Relaxed structures from a DFT study of the bcc W(110) / 3.5 C atoms per nm² / bcc W(110) junction

They can include metastable forms and reference structures, such as a clean host or a free molecule. Learned potentials proposed many of the starting structures, and made any amorphous part.

One of the parted halves (C2W32), relaxed in r2SCAN with the first 16 atoms held:
34
Lattice="7.7624 0 0 2.5875 7.3185 0 0 0 34" pbc="T T F"
W 3.881 0 6.5
W 1.294 0.915 6.5
W 6.469 1.83 6.5
W 3.881 2.744 6.5
W 1.294 3.659 6.5
W 6.469 4.574 6.5
W 3.881 5.489 6.5
W 9.056 6.404 6.5
W 0 0 8.741
W 5.175 0.915 8.741
W 2.587 1.83 8.741
W 7.762 2.744 8.741
W 5.175 3.659 8.741
W 2.587 4.574 8.741
W 7.762 5.489 8.741
W 5.175 6.404 8.741
W 6.469 1.83 10.918
W 3.881 5.489 10.918
W 3.881 0 10.991
W 1.297 0.918 11.016
W 3.878 2.742 11.016
W 1.294 3.659 10.99
W 6.472 4.577 11.016
W 9.053 6.401 11.016
W 0.002 0.001 13.141
W 5.174 3.659 13.141
W 5.195 0.928 13.153
W 7.742 2.73 13.153
W 2.607 4.59 13.153
W 5.156 6.388 13.154
W 7.763 5.489 13.348
W 2.588 1.83 13.361
C 3.864 0.024 14.317
C 1.306 3.643 14.316

One of the parted halves (C2W48), relaxed in r2SCAN with the first 16 atoms held:
50
Lattice="7.7624 0 0 2.5875 7.3185 0 0 0 34" pbc="T T F"
W 3.702 0.314 24.625
W 1.114 1.229 24.625
W 6.289 2.144 24.625
W 3.701 3.058 24.625
W 8.876 3.973 24.625
W 6.289 4.888 24.625
W 3.702 5.803 24.625
W 8.876 6.718 24.625
W 7.583 0.314 26.866
W 4.995 1.229 26.866
W 2.408 2.144 26.866
W 7.583 3.058 26.866
W 4.995 3.973 26.866
W 2.408 4.888 26.866
W 7.583 5.803 26.866
W 4.995 6.718 26.866
C 7.642 0.23 14.561
C 4.928 4.068 14.56
W 3.7 5.805 15.502
W 6.29 2.143 15.56
W 3.696 0.311 15.745
W 1.13 1.248 15.725
W 3.686 3.041 15.726
W 8.881 3.977 15.745
W 6.309 4.9 15.726
W 8.855 6.707 15.726
W 7.584 0.313 17.889
W 4.997 1.231 17.867
W 7.581 3.056 17.867
W 4.994 3.974 17.889
W 2.41 4.89 17.866
W 4.993 6.716 17.866
W 2.408 2.144 17.963
W 7.583 5.803 17.964
W 1.115 1.231 20.139
W 6.289 2.144 20.128
W 3.7 3.056 20.139
W 6.291 4.889 20.139
W 3.702 5.803 20.128
W 8.874 6.717 20.139
W 3.701 0.313 20.15
W 8.878 3.974 20.15
W 7.583 0.314 22.384
W 4.996 1.229 22.374
W 2.408 2.144 22.378
W 7.582 3.058 22.374
W 4.995 3.973 22.384
W 2.409 4.888 22.374
W 7.583 5.803 22.378
W 4.994 6.717 22.374

One of the parted halves (CW32), relaxed in r2SCAN with the first 16 atoms held:
33
Lattice="7.7624 0 0 2.5875 7.3185 0 0 0 34" pbc="T T F"
W 3.881 0 6.5
W 1.294 0.915 6.5
W 6.469 1.83 6.5
W 3.881 2.744 6.5
W 1.294 3.659 6.5
W 6.469 4.574 6.5
W 3.881 5.489 6.5
W 9.056 6.404 6.5
W 0 0 8.741
W 5.175 0.915 8.741
W 2.587 1.83 8.741
W 7.762 2.744 8.741
W 5.175 3.659 8.741
W 2.587 4.574 8.741
W 7.762 5.489 8.741
W 5.175 6.404 8.741
W 3.881 0 10.968
W 1.305 0.905 11.006
W 6.507 1.856 10.956
W 3.889 2.731 11.006
W 1.294 3.659 11.015
W 6.461 4.587 11.006
W 3.843 5.463 10.956
W 9.044 6.414 11.006
W 0 0 13.15
W 7.787 2.761 13.146
W 5.175 3.659 13.15
W 2.563 4.558 13.145
W 5.229 0.954 13.168
W 2.622 1.785 13.237
W 7.728 5.533 13.237
W 5.121 6.365 13.168
C 3.881 0.001 14.272

One of the parted halves (C2W32), relaxed in r2SCAN with the first 16 atoms held:
34
Lattice="7.7624 0 0 2.5875 7.3185 0 0 0 34" pbc="T T F"
W 3.881 0 6.5
W 1.294 0.915 6.5
W 6.469 1.83 6.5
W 3.881 2.744 6.5
W 1.294 3.659 6.5
W 6.469 4.574 6.5
W 3.881 5.489 6.5
W 9.056 6.404 6.5
W 0 0 8.741
W 5.175 0.915 8.741
W 2.587 1.83 8.741
W 7.762 2.744 8.741
W 5.175 3.659 8.741
W 2.587 4.574 8.741
W 7.762 5.489 8.741
W 5.175 6.404 8.741
W 1.294 0.915 10.918
W 6.469 4.574 10.918
W 3.884 0.003 11.016
W 6.465 1.827 11.016
W 3.881 2.745 10.99
W 1.297 3.662 11.015
W 3.878 5.487 11.015
W 9.055 6.405 10.991
W 7.761 2.743 13.14
W 5.178 6.405 13.14
W 0.02 0.011 13.153
W 2.566 1.817 13.153
W 5.193 3.676 13.153
W 7.745 5.472 13.153
W 2.588 4.574 13.337
W 5.174 0.917 13.37
C 3.919 2.691 14.316
C 9.015 6.461 14.317

One of the parted halves (W48), relaxed in r2SCAN with the first 16 atoms held:
48
Lattice="7.7624 0 0 2.5875 7.3185 0 0 0 34" pbc="T T F"
W 3.702 0.314 24.625
W 1.114 1.229 24.625
W 6.289 2.144 24.625
W 3.701 3.058 24.625
W 8.876 3.973 24.625
W 6.289 4.888 24.625
W 3.702 5.803 24.625
W 8.876 6.718 24.625
W 7.583 0.314 26.866
W 4.995 1.229 26.866
W 2.408 2.144 26.866
W 7.583 3.058 26.866
W 4.995 3.973 26.866
W 2.408 4.888 26.866
W 7.583 5.803 26.866
W 4.995 6.718 26.866
W 3.701 0.314 15.735
W 1.114 1.229 15.735
W 6.289 2.144 15.735
W 3.701 3.059 15.735
W 8.876 3.974 15.735
W 6.288 4.888 15.735
W 3.701 5.803 15.736
W 8.876 6.718 15.735
W 7.582 0.314 17.892
W 4.995 1.229 17.891
W 2.407 2.144 17.891
W 7.582 3.059 17.891
W 4.995 3.973 17.892
W 2.407 4.888 17.891
W 7.582 5.803 17.891
W 4.995 6.718 17.891
W 3.701 0.314 20.143
W 1.114 1.229 20.143
W 6.289 2.144 20.143
W 3.701 3.059 20.143
W 8.876 3.973 20.143
W 6.289 4.888 20.143
W 3.701 5.803 20.143
W 8.876 6.718 20.143
W 7.583 0.314 22.381
W 4.995 1.229 22.381
W 2.408 2.144 22.382
W 7.583 3.058 22.381
W 4.995 3.973 22.381
W 2.407 4.888 22.381
W 7.583 5.803 22.381
W 4.995 6.718 22.381

One of the parted halves (W32), relaxed in r2SCAN with the first 16 atoms held:
32
Lattice="7.7624 0 0 2.5875 7.3185 0 0 0 34" pbc="T T F"
W 3.881 0 6.5
W 1.294 0.915 6.5
W 6.469 1.83 6.5
W 3.881 2.744 6.5
W 1.294 3.659 6.5
W 6.469 4.574 6.5
W 3.881 5.489 6.5
W 9.056 6.404 6.5
W 0 0 8.741
W 5.175 0.915 8.741
W 2.587 1.83 8.741
W 7.762 2.744 8.741
W 5.175 3.659 8.741
W 2.587 4.574 8.741
W 7.762 5.489 8.741
W 5.175 6.404 8.741
W 3.881 0 10.993
W 1.294 0.915 10.993
W 6.469 1.829 10.993
W 3.881 2.744 10.993
W 1.294 3.659 10.993
W 6.469 4.574 10.993
W 3.881 5.489 10.993
W 9.056 6.403 10.993
W 0 -0.001 13.154
W 5.175 0.914 13.154
W 2.587 1.829 13.154
W 7.762 2.744 13.154
W 5.175 3.659 13.154
W 2.587 4.573 13.154
W 7.762 5.488 13.154
W 5.175 6.403 13.154

One of the parted halves (C2W48), relaxed in r2SCAN with the first 16 atoms held:
50
Lattice="7.7624 0 0 2.5875 7.3185 0 0 0 34" pbc="T T F"
W 3.702 0.314 24.625
W 1.114 1.229 24.625
W 6.289 2.144 24.625
W 3.701 3.058 24.625
W 8.876 3.973 24.625
W 6.289 4.888 24.625
W 3.702 5.803 24.625
W 8.876 6.718 24.625
W 7.583 0.314 26.866
W 4.995 1.229 26.866
W 2.408 2.144 26.866
W 7.583 3.058 26.866
W 4.995 3.973 26.866
W 2.408 4.888 26.866
W 7.583 5.803 26.866
W 4.995 6.718 26.866
C 7.519 3.149 14.561
C 5.057 6.63 14.561
W 6.288 4.889 15.502
W 1.115 1.228 15.56
W 3.717 0.333 15.725
W 6.274 2.126 15.725
W 3.706 3.062 15.745
W 8.897 3.985 15.726
W 3.681 5.791 15.726
W 8.872 6.714 15.745
W 7.585 0.316 17.867
W 2.406 2.142 17.867
W 7.582 3.06 17.889
W 4.998 3.975 17.866
W 7.58 5.801 17.866
W 4.996 6.716 17.889
W 4.995 1.229 17.963
W 2.408 4.888 17.964
W 3.703 0.316 20.139
W 1.114 1.229 20.128
W 6.288 2.142 20.139
W 8.879 3.974 20.139
W 6.289 4.888 20.128
W 3.699 5.802 20.139
W 3.703 3.059 20.15
W 8.875 6.717 20.15
W 7.584 0.314 22.374
W 4.995 1.229 22.378
W 2.407 2.143 22.374
W 7.583 3.058 22.384
W 4.996 3.974 22.374
W 2.408 4.888 22.378
W 7.582 5.802 22.374
W 4.995 6.718 22.384

One of the parted halves (CW32), relaxed in r2SCAN with the first 16 atoms held:
33
Lattice="7.7624 0 0 2.5875 7.3185 0 0 0 34" pbc="T T F"
W 3.881 0 6.5
W 1.294 0.915 6.5
W 6.469 1.83 6.5
W 3.881 2.744 6.5
W 1.294 3.659 6.5
W 6.469 4.574 6.5
W 3.881 5.489 6.5
W 9.056 6.404 6.5
W 0 0 8.741
W 5.175 0.915 8.741
W 2.587 1.83 8.741
W 7.762 2.744 8.741
W 5.175 3.659 8.741
W 2.587 4.574 8.741
W 7.762 5.489 8.741
W 5.175 6.404 8.741
W 3.869 0.01 11.006
W 1.294 0.915 10.968
W 6.481 1.82 11.006
W 3.919 2.77 10.956
W 1.301 3.646 11.006
W 6.469 4.574 11.016
W 3.874 5.502 11.006
W 9.018 6.378 10.956
W 5.175 0.915 13.149
W 5.199 3.675 13.145
W 2.588 4.574 13.149
W 7.738 5.473 13.145
W 2.642 1.868 13.168
W 7.797 2.7 13.237
W 5.141 6.448 13.237
W 10.296 7.28 13.168
C 1.293 0.915 14.272

One of the parted halves (CW48), relaxed in r2SCAN with the first 16 atoms held:
49
Lattice="7.7624 0 0 2.5875 7.3185 0 0 0 34" pbc="T T F"
W 3.702 0.314 24.625
W 1.114 1.229 24.625
W 6.289 2.144 24.625
W 3.701 3.058 24.625
W 8.876 3.973 24.625
W 6.289 4.888 24.625
W 3.702 5.803 24.625
W 8.876 6.718 24.625
W 7.583 0.314 26.866
W 4.995 1.229 26.866
W 2.408 2.144 26.866
W 7.583 3.058 26.866
W 4.995 3.973 26.866
W 2.408 4.888 26.866
W 7.583 5.803 26.866
W 4.995 6.718 26.866
C 7.585 0.31 14.617
W 6.326 2.091 15.65
W 3.66 5.858 15.649
W 3.699 0.315 15.74
W 1.17 1.272 15.717
W 3.723 3.075 15.739
W 8.874 3.974 15.74
W 6.263 4.873 15.739
W 8.816 6.676 15.717
W 7.581 0.315 17.917
W 5.005 1.219 17.877
W 2.445 2.172 17.929
W 7.589 3.045 17.878
W 4.993 3.974 17.865
W 2.398 4.903 17.878
W 7.542 5.777 17.929
W 4.981 6.729 17.877
W 3.7 0.315 20.149
W 1.117 1.231 20.141
W 6.286 2.147 20.137
W 3.702 3.06 20.138
W 8.875 3.974 20.148
W 6.286 4.888 20.139
W 3.702 5.801 20.137
W 8.871 6.716 20.141
W 7.582 0.314 22.382
W 4.995 1.228 22.377
W 2.408 2.144 22.379
W 7.582 3.058 22.377
W 4.995 3.974 22.385
W 2.407 4.889 22.377
W 7.581 5.803 22.379
W 4.994 6.719 22.377
